Relaxed surfaces of TiCo5 (P4/mmm)

Miller indices refer to the conventional cell with roughly a = 3.6 Å, c = 10.7 Å. A slab's termination, or an adsorbate's site, needn't be the most stable one. Unless it was free, the lattice is the bulk crystal's, which may come from another functional.

A (113) slab (50 Co and 10 Ti atoms, net moment 67.4 μB), relaxed in r2SCAN:
60
Lattice="5.0109 0 0 2.5054 13.1901 0 0 0 23.043" pbc="T T F"
Ti 2.505 11.811 7.331
Co 1.272 5.133 7.443
Co 3.739 5.133 7.443
Ti 5.011 7.379 7.355
Co 2.505 7.467 7.403
Co 3.746 9.613 7.402
Co 6.276 9.613 7.402
Co 5.011 11.876 7.448
Co 1.28 0.914 7.536
Co 3.731 0.914 7.536
Co 2.505 3.035 7.519
Co 5.011 3.016 7.502
Co 1.25 3.699 9.443
Co 3.761 3.699 9.443
Ti 2.505 5.994 9.419
Co 3.77 8.186 9.411
Co 6.252 8.186 9.411
Co 2.505 10.449 9.407
Ti 5.011 10.379 9.413
Co 2.505 1.604 9.499
Co 5.011 1.597 9.484
Co 5.011 5.983 9.451
Co 3.743 12.674 9.494
Co 6.278 12.674 9.494
Co 2.505 0.17 11.522
Co 5.011 0.17 11.522
Co 1.25 2.298 11.505
Co 3.761 2.298 11.505
Co 2.505 4.565 11.525
Co 3.758 6.765 11.522
Co 6.264 6.765 11.522
Ti 2.505 8.95 11.466
Co 5.011 8.966 11.518
Co 3.755 11.233 11.538
Co 6.266 11.233 11.538
Ti 5.011 4.581 11.577
Co 1.238 0.857 13.549
Co 3.773 0.857 13.549
Co 5.011 11.927 13.544
Co 5.011 3.082 13.636
Ti 2.505 3.152 13.63
Co 1.264 5.345 13.632
Co 3.747 5.345 13.632
Co 2.505 7.548 13.592
Ti 5.011 7.537 13.624
Co 3.756 9.832 13.6
Co 6.266 9.832 13.6
Co 2.505 11.934 13.559
Co 2.505 10.515 15.541
Co 5.011 10.496 15.524
Co 3.786 12.617 15.507
Co 6.236 12.617 15.507
Co 2.505 1.655 15.595
Co 1.24 3.918 15.641
Co 3.771 3.918 15.641
Co 5.011 6.064 15.64
Co 3.777 8.398 15.6
Co 6.245 8.398 15.6
Ti 5.011 1.72 15.712
Ti 2.505 6.152 15.688

A (112) slab (50 Co and 10 Ti atoms, net moment 66.7 μB), relaxed in r2SCAN:
60
Lattice="5.0109 0 0 0 11.9413 0 0 0 26.0709" pbc="T T F"
Ti 2.611 9.277 7.712
Co 0 11.132 7.7
Co 0.1 8.904 7.84
Co 3.715 6.932 8.133
Co 1.294 6.913 8.167
Co 2.46 4.876 8.597
Co 4.952 4.913 8.598
Co 1.184 2.845 8.974
Co 3.733 2.848 8.974
Ti 2.47 0.542 9.095
Co 4.97 0.761 9.304
Co 1.241 10.364 9.536
Co 3.728 10.368 9.528
Co 2.413 8.208 9.903
Ti 4.903 8.159 10.108
Co 1.173 5.913 10.385
Co 3.678 5.915 10.383
Co 2.444 3.866 10.794
Co 4.952 3.852 10.803
Co 1.226 1.779 11.17
Co 3.681 1.778 11.168
Co 2.454 11.503 11.41
Ti 4.963 11.428 11.489
Co 1.188 9.312 11.877
Co 3.682 9.318 11.875
Co 4.945 7.121 12.312
Ti 2.436 7.197 12.314
Co 1.201 4.907 12.656
Co 3.693 4.91 12.655
Co 2.45 2.817 13.035
Co 4.953 2.817 13.035
Co 1.201 0.726 13.415
Co 3.693 0.723 13.415
Ti 2.436 10.378 13.757
Co 4.945 10.454 13.759
Co 1.188 8.263 14.194
Co 3.682 8.256 14.196
Ti 4.963 6.147 14.582
Co 2.454 6.071 14.661
Co 1.226 3.854 14.901
Co 3.681 3.855 14.903
Co 2.444 1.767 15.277
Co 4.952 1.781 15.268
Co 1.173 11.661 15.686
Co 3.678 11.659 15.688
Ti 4.903 9.416 15.963
Co 2.413 9.366 16.168
Co 1.241 7.211 16.535
Co 3.728 7.206 16.542
Co 4.97 4.872 16.767
Ti 2.47 5.091 16.976
Co 1.184 2.788 17.097
Co 3.733 2.785 17.097
Co 4.952 0.72 17.473
Co 2.46 0.758 17.474
Co 3.715 10.643 17.938
Co 1.294 10.661 17.904
Co 0.1 8.671 18.231
Co 0 6.442 18.371
Ti 2.611 8.298 18.359

A (001) slab (10 Co and 2 Ti atoms, net moment 14.1 μB), relaxed in r2SCAN with the first 4 atoms held:
12
Lattice="3.5432 0 0 0 3.5432 0 0 0 23.6614" pbc="T T F"
Co 1.772 0 10.774
Co 0 1.772 10.774
Ti 0 0 12.703
Co 1.772 1.772 12.652
Co 1.772 0 7.37
Co 0 1.772 7.37
Co 1.772 1.772 9.048
Co 0 0 9.058
Co 1.772 0 14.532
Co 0 1.772 14.532
Co 1.772 1.772 16.133
Ti 0 0 16.465

A (111) slab (50 Co and 10 Ti atoms, net moment 67.6 μB), relaxed in r2SCAN with the first 24 atoms held:
60
Lattice="5.0109 0 0 2.5054 11.1248 0 0 0 26.9319" pbc="T T F"
Co 2.505 3.588 11.424
Co 5.011 3.588 11.424
Co 3.758 9.15 11.424
Co 6.264 9.15 11.424
Ti 2.505 7.135 12.244
Co 5.011 7.085 12.232
Co 1.253 1.637 12.259
Co 3.758 1.637 12.259
Co 1.253 4.974 13.03
Co 3.758 4.974 13.03
Ti 2.505 10.601 13.045
Co 5.011 10.651 13.056
Co 2.505 3.023 13.865
Co 5.011 3.023 13.865
Co 3.758 8.586 13.865
Co 6.264 8.586 13.865
Co 1.253 1.073 14.7
Co 3.758 1.073 14.7
Co 2.505 6.521 14.673
Ti 5.011 6.571 14.685
Co 1.253 4.409 15.471
Co 3.758 4.409 15.471
Ti 5.011 10.037 15.486
Co 2.505 10.086 15.497
Ti 2.505 8.266 7.395
Co 5.011 8.076 7.561
Ti 5.011 0.625 8.215
Co 3.737 6.102 8.23
Co 6.285 6.102 8.23
Co 2.505 0.656 8.395
Co 3.755 9.729 8.914
Co 6.266 9.729 8.914
Co 2.505 4.155 9.006
Co 5.011 4.182 9.024
Co 2.505 7.675 9.726
Co 1.237 2.227 9.793
Co 3.773 2.227 9.793
Ti 5.011 7.67 9.854
Co 5.011 0.099 10.541
Co 1.257 5.511 10.59
Co 3.753 5.511 10.59
Ti 2.505 0.035 10.652
Co 2.505 2.475 16.308
Co 5.011 2.477 16.294
Co 3.758 8.013 16.332
Co 6.264 8.013 16.332
Co 1.249 0.53 17.121
Co 3.762 0.53 17.121
Ti 2.505 5.967 17.117
Co 5.011 5.861 17.217
Co 1.228 3.832 17.873
Co 3.783 3.832 17.873
Ti 2.505 9.518 17.905
Co 5.011 9.564 18.09
Co 3.826 7.501 18.617
Co 6.195 7.501 18.617
Co 2.505 1.921 18.657
Co 5.011 1.901 18.651
Co 1.273 0.006 19.415
Co 3.738 0.006 19.415
